Relaxed structures: Pm-3m CoAl(100) on P213 CoSi(100)

5 cells of CoAl(100) on 2 of CoSi(100), with [02-1] along [011]; the film is strained by −1.7% and −1.7% in the plane and +1.4% along its normal. The learned potential PET-MAD placed the film on the substrate, for up to three pairs of terminations. DFT then relaxed up to 6 Å on each side of the interface, with the rest of the substrate held and the rest of the film rigid, and the same atoms of each slab alone.

The interface (25 Al, 49 Co and 24 Si atoms), relaxed in r2SCAN+rVV10:
98
Lattice="4.3759 4.3759 0 -4.3759 4.3759 0 0 0 40.32" pbc="T T F"
Si -1.705 2.561 7.11
Si -1.705 6.937 7.11
Co 0.473 1.757 7.177
Co 0.473 6.132 7.177
Si 0.418 3.941 7.753
Si 0.418 8.317 7.753
Co -1.732 4.793 7.986
Co 2.644 4.793 7.986
Si -0.408 1.772 9.252
Co -2.637 2.651 9.265
Co 1.739 2.651 9.265
Si -0.408 6.148 9.252
Co -0.46 3.902 10.146
Si -2.607 4.781 10.067
Si 1.769 4.781 10.067
Co -0.46 8.278 10.146
Co 0.455 1.722 11.398
Si -1.78 2.591 11.439
Co 0.455 6.098 11.398
Si -1.78 6.967 11.439
Si -3.966 3.966 12.253
Si 0.41 3.966 12.253
Co -1.732 4.832 12.299
Co 2.644 4.832 12.299
Si -0.41 1.778 13.622
Co -2.644 2.644 13.576
Co 1.732 2.644 13.576
Si -0.41 6.154 13.622
Si -2.599 4.772 14.421
Si 1.789 4.777 14.45
Co -0.451 3.912 14.483
Co 3.901 3.904 14.51
Co 0.477 1.716 15.713
Si -1.731 2.55 15.831
Co 0.478 6.066 15.758
Si 2.574 2.621 15.876
Si 0.416 3.905 16.62
Si -3.966 4 16.642
Co -1.766 4.853 16.595
Co 2.655 4.812 16.756
Co 1.695 6.926 17.866
Si -0.47 6.156 18.004
Co 1.688 2.645 18.09
Co -0.579 3.936 18.609
Si -2.605 4.717 18.701
Co -0.332 8.227 18.822
Si 1.506 4.857 18.865
Si -0.647 1.752 19.031
Co -2.441 2.779 20.331
Co -0.801 6.218 20.323
Co 0.953 1.063 20.538
Co 0.273 3.572 20.59
Co 2.765 4.531 20.621
Al -1.575 4.492 21.838
Al 0.172 7.962 21.831
Al -0.756 1.9 21.949
Al 1.959 2.715 21.942
Al 0.99 5.421 21.871
Co -2.482 2.762 23.333
Co -3.341 5.356 23.342
Co 0.166 3.628 23.356
Co 2.782 4.499 23.352
Co -0.709 6.24 23.359
Al -0.716 1.872 24.767
Al 1.909 2.742 24.77
Al -1.591 4.495 24.765
Al 1.039 5.373 24.77
Al 0.153 7.999 24.767
Co -2.466 2.746 26.207
Co 0.159 3.621 26.207
Co 2.785 4.496 26.207
Co -3.341 5.371 26.207
Co -0.716 6.246 26.207
Al -0.716 1.87 27.635
Al 1.91 2.746 27.635
Al -1.591 4.496 27.635
Al 1.034 5.371 27.635
Al 0.159 7.997 27.635
Co -2.466 2.746 29.051
Co 0.16 3.622 29.051
Co 2.786 4.497 29.051
Co -3.341 5.372 29.051
Co -0.715 6.247 29.051
Al -0.716 1.87 30.466
Al 1.91 2.745 30.466
Al -1.591 4.495 30.466
Al 1.035 5.37 30.466
Al 0.16 7.996 30.466
Co -2.465 2.745 31.934
Co 0.16 3.62 31.934
Co 2.786 4.495 31.934
Co -3.34 5.371 31.934
Co -0.715 6.246 31.934
Al -0.713 1.87 33.293
Al 1.913 2.745 33.293
Al -1.588 4.495 33.293
Al 1.038 5.37 33.293
Al 0.163 7.996 33.293

The strained slab of Pm-3m CoAl(100) alone (25 Al and 25 Co atoms), relaxed in r2SCAN+rVV10:
50
Lattice="4.3759 4.3759 0 -4.3759 4.3759 0 0 0 25.92" pbc="T T F"
Co -2.454 2.72 6.566
Co 0.172 3.595 6.566
Co 2.797 4.47 6.566
Co -3.328 5.347 6.566
Co -0.703 6.222 6.566
Al -0.703 1.845 7.878
Al 1.923 2.721 7.879
Al -1.578 4.471 7.878
Al 1.047 5.346 7.878
Al 0.172 7.972 7.878
Co -2.453 2.72 9.354
Co 0.172 3.596 9.354
Co 2.798 4.471 9.354
Co -3.329 5.346 9.354
Co -0.703 6.221 9.354
Al -0.703 1.845 10.761
Al 1.923 2.721 10.761
Al -1.578 4.471 10.761
Al 1.047 5.346 10.761
Al 0.172 7.972 10.761
Co -2.453 2.72 12.201
Co 0.172 3.596 12.201
Co 2.798 4.471 12.201
Co -3.329 5.346 12.201
Co -0.703 6.221 12.201
Al -0.703 1.845 13.628
Al 1.923 2.721 13.628
Al -1.578 4.471 13.628
Al 1.047 5.346 13.628
Al 0.172 7.972 13.628
Co -2.453 2.721 15.044
Co 0.173 3.596 15.044
Co 2.798 4.472 15.044
Co -3.328 5.347 15.044
Co -0.702 6.222 15.044
Al -0.703 1.845 16.459
Al 1.923 2.72 16.459
Al -1.578 4.47 16.459
Al 1.048 5.345 16.459
Al 0.172 7.971 16.459
Co -2.452 2.72 17.927
Co 0.173 3.595 17.927
Co 2.799 4.47 17.927
Co -3.327 5.346 17.927
Co -0.702 6.221 17.927
Al -0.7 1.845 19.286
Al 1.926 2.72 19.286
Al -1.575 4.47 19.286
Al 1.05 5.345 19.286
Al 0.175 7.971 19.286
